Relaxed structures: Pm-3m Cu3Au(111) on I4/mmm Pt2Si(101)

4 cells of Cu3Au(111) on 7 of Pt2Si(101), with [1-10] along [15-1]; the film is strained by +3.5% and −1.1% in the plane and −0.7% along its normal. The learned potential PET-MAD placed the film on the substrate, for up to three pairs of terminations. DFT then relaxed up to 6 Å on each side of the interface, with the rest of the substrate held and the rest of the film rigid, and the same atoms of each slab alone.

The interface (24 Au, 72 Cu, 56 Pt and 28 Si atoms), relaxed in r2SCAN+rVV10:
180
Lattice="-9.8447 3.5694 0 -7.8758 -7.1388 0 0 0 38.4" pbc="T T F"
Pt -9.848 -5.553 7.29
Pt -15.754 -1.983 7.29
Pt -11.816 -1.983 7.29
Pt -7.878 -1.983 7.29
Pt -3.941 -1.983 7.29
Pt -9.848 1.586 7.29
Pt -5.91 1.586 7.29
Si -7.877 -6.762 7.77
Si -13.784 -3.193 7.77
Si -9.846 -3.193 7.77
Si -5.908 -3.193 7.77
Si -11.815 0.376 7.77
Si -7.877 0.376 7.77
Si -3.939 0.376 7.77
Pt -11.815 -4.35 8.73
Pt -7.877 -4.35 8.73
Pt -13.784 -0.781 8.73
Pt -9.846 -0.781 8.73
Pt -5.909 -0.781 8.73
Pt -1.971 -0.781 8.73
Pt -7.877 2.788 8.73
Pt -7.877 -6.721 10.306
Pt -13.783 -3.152 10.306
Pt -9.845 -3.152 10.306
Pt -5.908 -3.152 10.306
Pt -11.814 0.417 10.306
Pt -7.876 0.417 10.306
Pt -3.939 0.418 10.306
Si -11.814 -4.371 11.138
Si -7.876 -4.371 11.138
Si -13.783 -0.802 11.138
Si -9.845 -0.802 11.138
Si -5.907 -0.802 11.138
Si -1.969 -0.802 11.138
Si -7.876 2.768 11.138
Pt -9.845 -5.586 11.943
Pt -15.752 -2.017 11.943
Pt -11.814 -2.017 11.943
Pt -7.876 -2.017 11.943
Pt -3.938 -2.017 11.943
Pt -9.845 1.553 11.943
Pt -5.907 1.553 11.943
Pt -11.814 -4.5 13.586
Pt -7.876 -4.5 13.586
Pt -13.783 -0.931 13.586
Pt -9.845 -0.931 13.586
Pt -5.907 -0.931 13.586
Pt -1.969 -0.931 13.586
Pt -7.876 2.639 13.586
Si -9.853 -5.718 14.381
Si -3.932 -2.15 14.395
Si -15.746 -2.149 14.387
Si -11.813 -2.138 14.392
Si -7.875 -2.138 14.377
Si -9.848 1.431 14.394
Si -5.9 1.427 14.399
Pt -7.877 -6.917 15.223
Pt -13.77 -3.36 15.232
Pt -5.903 -3.354 15.216
Pt -9.851 -3.345 15.224
Pt -11.807 0.221 15.228
Pt -7.875 0.242 15.221
Pt -3.957 0.197 15.221
Pt -9.894 -5.752 16.775
Pt -15.732 -2.175 16.799
Pt -3.921 -2.18 16.823
Pt -11.826 -2.124 16.825
Pt -7.865 -2.109 16.773
Pt -9.844 1.425 16.818
Pt -5.899 1.397 16.848
Si -5.899 -3.356 17.71
Si -9.878 -3.288 17.713
Si -7.878 -6.887 17.754
Si -13.765 -3.344 17.762
Si -11.815 0.24 17.812
Si -3.959 0.213 17.76
Si -7.847 0.261 17.756
Pt -7.924 -4.507 18.143
Pt -11.792 -4.55 18.367
Pt -13.813 -0.989 18.423
Pt -9.813 -0.963 18.359
Pt -5.918 -1.036 18.404
Pt -1.949 -0.949 18.369
Pt -7.868 2.641 18.386
Cu -10.057 -3.748 20.256
Cu -5.627 -2.962 20.254
Cu -8.053 -1.966 20.315
Cu -9.634 -6.368 20.408
Cu -17.08 -3.756 20.444
Au -12.562 -2.818 20.435
Cu -15.097 -2.136 20.439
Au -3.781 -1.058 20.444
Au -8.629 0.712 20.381
Cu -14.49 -4.648 20.589
Cu -12.97 -0.102 20.608
Cu -11.102 1.524 20.556
Cu -12.009 -5.543 20.658
Au -7.602 -4.656 20.726
Cu -10.684 -1.004 20.671
Cu -6.211 -0.168 20.704
Au -4.776 -4.093 22.547
Cu -9.258 -4.994 22.607
Cu -11.63 -4.02 22.581
Cu -14.063 -3.17 22.624
Cu -7.147 -3.061 22.606
Au -9.617 -2.344 22.551
Cu -2.778 -2.261 22.629
Cu -5.201 -1.414 22.608
Cu -7.745 -0.477 22.624
Au -0.801 -0.48 22.597
Cu -3.265 0.335 22.634
Cu -10.131 0.411 22.627
Cu -8.189 2.148 22.559
Cu -6.666 -5.93 22.674
Cu -12.133 -1.425 22.65
Au -5.71 1.3 22.712
Cu -8.222 -6.18 24.739
Au -10.688 -5.285 24.727
Cu -6.244 -4.393 24.726
Au -15.591 -3.528 24.739
Cu -8.698 -3.512 24.722
Cu -11.151 -2.607 24.72
Cu -4.287 -2.631 24.716
Cu -13.645 -1.705 24.733
Au -6.74 -1.703 24.735
Cu -9.214 -0.847 24.721
Cu -2.3 -0.828 24.748
Au -11.661 0.066 24.732
Cu -7.254 0.95 24.749
Cu -9.698 1.853 24.721
Cu -13.125 -4.365 24.76
Cu -4.761 0.049 24.759
Au -7.757 -4.719 26.855
Cu -10.222 -3.831 26.854
Au -12.68 -2.934 26.855
Cu -5.793 -2.932 26.853
Cu -15.144 -2.046 26.854
Cu -8.25 -2.042 26.851
Cu -10.715 -1.147 26.853
Au -3.82 -1.149 26.855
Cu -13.172 -0.257 26.851
Cu -6.284 -0.262 26.854
Au -8.742 0.635 26.855
Cu -1.855 0.637 26.853
Cu -11.207 1.523 26.854
Cu -4.312 1.527 26.851
Cu -6.777 2.422 26.853
Cu -9.234 3.312 26.851
Cu -6.811 -5.95 28.97
Cu -9.297 -5.049 28.964
Cu -11.733 -4.165 28.97
Au -4.848 -4.151 28.959
Cu -14.22 -3.264 28.964
Cu -7.308 -3.243 28.972
Au -9.77 -2.366 28.959
Cu -2.873 -2.38 28.97
Cu -12.23 -1.459 28.972
Cu -5.359 -1.48 28.964
Cu -7.795 -0.596 28.97
Au -0.91 -0.582 28.959
Cu -10.282 0.305 28.964
Cu -3.37 0.326 28.972
Au -5.833 1.203 28.959
Cu -8.293 2.111 28.972
Cu -8.319 -6.182 31.032
Cu -6.42 -4.488 31.027
Cu -13.241 -4.398 31.032
Cu -8.793 -3.641 31.03
Cu -11.342 -2.703 31.027
Cu -4.381 -2.613 31.032
Cu -13.715 -1.856 31.03
Cu -2.482 -0.919 31.027
Cu -9.303 -0.829 31.032
Cu -4.855 -0.072 31.03
Cu -7.404 0.866 31.027
Cu -9.777 1.713 31.03
Au -10.805 -5.369 31.141
Au -15.727 -3.584 31.141
Au -6.867 -1.799 31.141
Au -11.79 -0.014 31.141

The strained slab of Pm-3m Cu3Au(111) alone (24 Au and 72 Cu atoms), relaxed in r2SCAN+rVV10:
96
Lattice="-9.8447 3.5694 0 -7.8758 -7.1388 0 0 0 24" pbc="T T F"
Au -7.646 -4.664 6.675
Au -12.569 -2.88 6.675
Au -3.708 -1.095 6.675
Au -8.631 0.689 6.675
Cu -9.66 -6.392 6.767
Cu -12.041 -5.548 6.766
Cu -14.582 -4.607 6.767
Cu -10.135 -3.858 6.766
Cu -16.964 -3.764 6.766
Cu -5.722 -2.822 6.767
Cu -15.058 -2.075 6.766
Cu -8.104 -1.979 6.766
Cu -10.644 -1.038 6.767
Cu -6.198 -0.289 6.766
Cu -13.026 -0.194 6.766
Cu -11.12 1.496 6.766
Cu -6.72 -5.874 8.827
Cu -9.165 -4.985 8.83
Cu -11.642 -4.09 8.827
Au -4.75 -4.098 8.822
Cu -14.086 -3.201 8.831
Cu -7.21 -3.21 8.826
Au -9.672 -2.313 8.823
Cu -2.782 -2.305 8.827
Cu -12.132 -1.424 8.825
Cu -5.226 -1.415 8.831
Cu -7.704 -0.52 8.827
Au -0.812 -0.528 8.822
Cu -10.148 0.369 8.83
Cu -3.272 0.36 8.825
Au -5.734 1.257 8.822
Cu -8.194 2.145 8.825
Cu -8.218 -6.195 10.936
Au -10.678 -5.304 10.937
Cu -13.14 -4.411 10.936
Cu -6.25 -4.412 10.941
Au -15.6 -3.52 10.937
Cu -8.709 -3.521 10.938
Cu -11.173 -2.627 10.941
Cu -4.28 -2.626 10.936
Cu -13.631 -1.736 10.938
Au -6.74 -1.735 10.936
Cu -9.202 -0.841 10.936
Cu -2.313 -0.842 10.94
Au -11.662 0.05 10.937
Cu -4.771 0.048 10.938
Cu -7.235 0.942 10.94
Cu -9.694 1.833 10.938
Au -7.762 -4.736 13.057
Cu -10.226 -3.848 13.055
Au -12.684 -2.951 13.057
Cu -5.797 -2.949 13.055
Cu -15.149 -2.063 13.055
Cu -8.254 -2.059 13.053
Cu -10.719 -1.165 13.055
Au -3.824 -1.166 13.057
Cu -13.177 -0.275 13.053
Cu -6.288 -0.279 13.055
Au -8.746 0.618 13.057
Cu -1.859 0.62 13.055
Cu -11.211 1.506 13.055
Cu -4.316 1.51 13.053
Cu -6.781 2.405 13.055
Cu -9.239 3.295 13.053
Cu -6.815 -5.967 15.171
Cu -9.302 -5.066 15.165
Cu -11.737 -4.182 15.171
Au -4.852 -4.168 15.161
Cu -14.224 -3.282 15.165
Cu -7.312 -3.26 15.173
Au -9.775 -2.384 15.161
Cu -2.877 -2.398 15.171
Cu -12.235 -1.476 15.173
Cu -5.364 -1.497 15.165
Cu -7.8 -0.613 15.171
Au -0.914 -0.599 15.161
Cu -10.286 0.288 15.165
Cu -3.375 0.309 15.173
Au -5.837 1.186 15.161
Cu -8.297 2.094 15.173
Cu -8.323 -6.2 17.234
Cu -6.424 -4.505 17.228
Cu -13.246 -4.415 17.234
Cu -8.797 -3.658 17.231
Cu -11.346 -2.72 17.228
Cu -4.385 -2.63 17.234
Cu -13.719 -1.873 17.231
Cu -2.486 -0.936 17.228
Cu -9.308 -0.846 17.234
Cu -4.859 -0.089 17.231
Cu -7.408 0.849 17.228
Cu -9.781 1.696 17.231
Au -10.809 -5.386 17.342
Au -15.732 -3.601 17.342
Au -6.872 -1.816 17.342
Au -11.794 -0.032 17.342
